Relaxed structures: Fm-3m Cu(111) on P-3m1 Nd2O3(0001)

9 cells of Cu(111) on 4 of Nd2O3(0001), with [01-1] along [11-20]; the film is strained by +1.5% and +1.5% in the plane and −0.9% along its normal. The learned potential PET-MAD placed the film on the substrate, for up to three pairs of terminations. DFT then relaxed up to 6 Å on each side of the interface, with the rest of the substrate held and the rest of the film rigid, and the same atoms of each slab alone.

The interface (Cu54Nd32O48), relaxed in r2SCAN+rVV10:
134
Lattice="7.6823 0 0 -3.8412 6.6531 0 0 0 48" pbc="T T F"
O 0 2.216 6.502
O 3.841 2.216 6.502
O -1.921 5.543 6.502
O 1.92 5.543 6.502
Nd 1.919 1.106 7.184
Nd 5.76 1.106 7.184
Nd -0.001 4.432 7.184
Nd 3.84 4.432 7.184
O 0.003 0.006 8.753
O 3.845 0.006 8.753
O -1.917 3.333 8.753
O 1.924 3.333 8.753
Nd -0.002 2.217 10.286
Nd 3.839 2.217 10.286
Nd -1.923 5.543 10.286
Nd 1.919 5.543 10.286
O 1.922 1.11 10.981
O 5.764 1.11 10.981
O 0.002 4.436 10.981
O 3.843 4.436 10.981
O 0 2.218 12.791
O 3.841 2.218 12.791
O -1.921 5.544 12.791
O 1.921 5.544 12.791
Nd 1.921 1.109 13.434
Nd 5.762 1.109 13.434
Nd 0 4.435 13.434
Nd 3.841 4.435 13.434
O 0 0 14.911
O 3.841 0 14.911
O -1.921 3.327 14.911
O 1.921 3.327 14.911
Nd 0 2.218 16.388
Nd 3.841 2.218 16.388
Nd -1.921 5.544 16.388
Nd 1.921 5.544 16.388
O 1.921 1.109 17.031
O 5.762 1.109 17.031
O 0 4.435 17.031
O 3.841 4.435 17.031
O 0 2.218 18.775
O 3.841 2.218 18.775
O -1.921 5.544 18.775
O 1.921 5.544 18.775
Nd 1.921 1.109 19.417
Nd 5.762 1.109 19.417
Nd 0 4.435 19.417
Nd 3.841 4.435 19.417
O 0 0 20.895
O 3.841 0 20.895
O -1.921 3.327 20.895
O 1.921 3.327 20.895
Nd 0 2.218 22.372
Nd 3.841 2.218 22.372
Nd -1.921 5.544 22.372
Nd 1.921 5.544 22.372
O 1.921 1.109 23.014
O 5.762 1.109 23.014
O 0 4.435 23.014
O 3.841 4.435 23.014
O -1.92 5.544 24.671
O -0.015 2.208 24.818
O 3.857 2.208 24.815
O 1.921 5.562 24.817
Nd 1.922 1.068 25.387
Nd -0.036 4.456 25.386
Nd 3.877 4.455 25.386
Nd 5.761 1.109 25.516
O -1.922 3.545 26.844
O -3.652 6.542 26.847
O -0.187 6.545 26.844
O 1.925 3.324 27.048
O 5.763 1.11 28.201
Nd -1.917 5.542 28.259
Nd 0.042 2.237 28.402
Nd 3.805 2.24 28.404
Nd 1.926 5.501 28.4
O 1.922 1.082 29.11
O -0.017 4.446 29.105
O 3.865 4.449 29.112
Cu 1.938 0.453 31.056
Cu -0.543 4.75 31.052
Cu 4.419 4.751 31.057
Cu 4.52 0.373 31.315
Cu 7.037 0.374 31.317
Cu 5.779 2.554 31.316
Cu 0.656 2.577 31.413
Cu 3.225 2.574 31.415
Cu 1.939 4.798 31.412
Cu -1.905 5.537 33.037
Cu 0.685 1.067 33.3
Cu 3.192 1.066 33.303
Cu 5.779 1.1 33.333
Cu -0.637 3.359 33.298
Cu 4.515 3.358 33.303
Cu 0.615 5.527 33.298
Cu 3.261 5.528 33.3
Cu 1.941 3.316 33.365
Cu -0.62 1.847 35.315
Cu 1.934 1.834 35.34
Cu 4.488 1.846 35.317
Cu -1.906 4.085 35.305
Cu 0.647 4.063 35.338
Cu 3.221 4.064 35.341
Cu -3.169 6.266 35.307
Cu -0.648 6.263 35.305
Cu 1.933 6.269 35.315
Cu 1.934 0.363 37.353
Cu 4.495 0.363 37.353
Cu 7.056 0.363 37.353
Cu 0.654 2.581 37.353
Cu 3.215 2.581 37.353
Cu 5.776 2.581 37.353
Cu -0.626 4.799 37.353
Cu 1.934 4.799 37.353
Cu 4.495 4.799 37.353
Cu 0.658 1.095 39.367
Cu 3.219 1.095 39.367
Cu 5.779 1.095 39.367
Cu -0.622 3.312 39.367
Cu 1.938 3.312 39.367
Cu 4.499 3.312 39.367
Cu -1.903 5.53 39.367
Cu 0.658 5.53 39.367
Cu 3.219 5.53 39.367
Cu -0.623 1.835 41.373
Cu 1.938 1.835 41.373
Cu 4.499 1.835 41.373
Cu -1.903 4.052 41.373
Cu 0.658 4.052 41.373
Cu 3.219 4.052 41.373
Cu -3.183 6.27 41.373
Cu -0.623 6.27 41.373
Cu 1.938 6.27 41.373

The strained slab of Fm-3m Cu(111) alone (Cu54), relaxed in r2SCAN+rVV10:
54
Lattice="7.6823 0 0 -3.8412 6.6531 0 0 0 24" pbc="T T F"
Cu 1.946 0.361 6.949
Cu 4.507 0.362 6.949
Cu 7.068 0.361 6.949
Cu 0.666 2.579 6.949
Cu 3.226 2.579 6.949
Cu 5.787 2.579 6.949
Cu -0.615 4.797 6.949
Cu 1.946 4.797 6.949
Cu 4.506 4.797 6.949
Cu 0.665 1.102 8.953
Cu 3.226 1.102 8.953
Cu 5.787 1.101 8.953
Cu -0.615 3.319 8.953
Cu 1.946 3.319 8.954
Cu 4.506 3.319 8.953
Cu -1.896 5.537 8.953
Cu 0.665 5.537 8.953
Cu 3.226 5.537 8.953
Cu -0.618 1.844 10.979
Cu 1.943 1.844 10.979
Cu 4.504 1.844 10.979
Cu -1.898 4.062 10.979
Cu 0.662 4.061 10.979
Cu 3.223 4.061 10.979
Cu -3.179 6.279 10.979
Cu -0.618 6.279 10.979
Cu 1.943 6.279 10.979
Cu 1.946 0.365 13.007
Cu 4.506 0.365 13.007
Cu 7.067 0.365 13.007
Cu 0.665 2.583 13.007
Cu 3.226 2.583 13.007
Cu 5.787 2.583 13.007
Cu -0.615 4.8 13.007
Cu 1.946 4.8 13.007
Cu 4.506 4.8 13.007
Cu 0.669 1.096 15.021
Cu 3.23 1.096 15.021
Cu 5.791 1.096 15.021
Cu -0.611 3.314 15.021
Cu 1.95 3.314 15.021
Cu 4.51 3.314 15.021
Cu -1.892 5.532 15.021
Cu 0.669 5.532 15.021
Cu 3.23 5.532 15.021
Cu -0.611 1.837 17.026
Cu 1.949 1.837 17.026
Cu 4.51 1.837 17.026
Cu -1.892 4.054 17.026
Cu 0.669 4.054 17.026
Cu 3.23 4.054 17.026
Cu -3.172 6.272 17.026
Cu -0.611 6.272 17.026
Cu 1.949 6.272 17.026
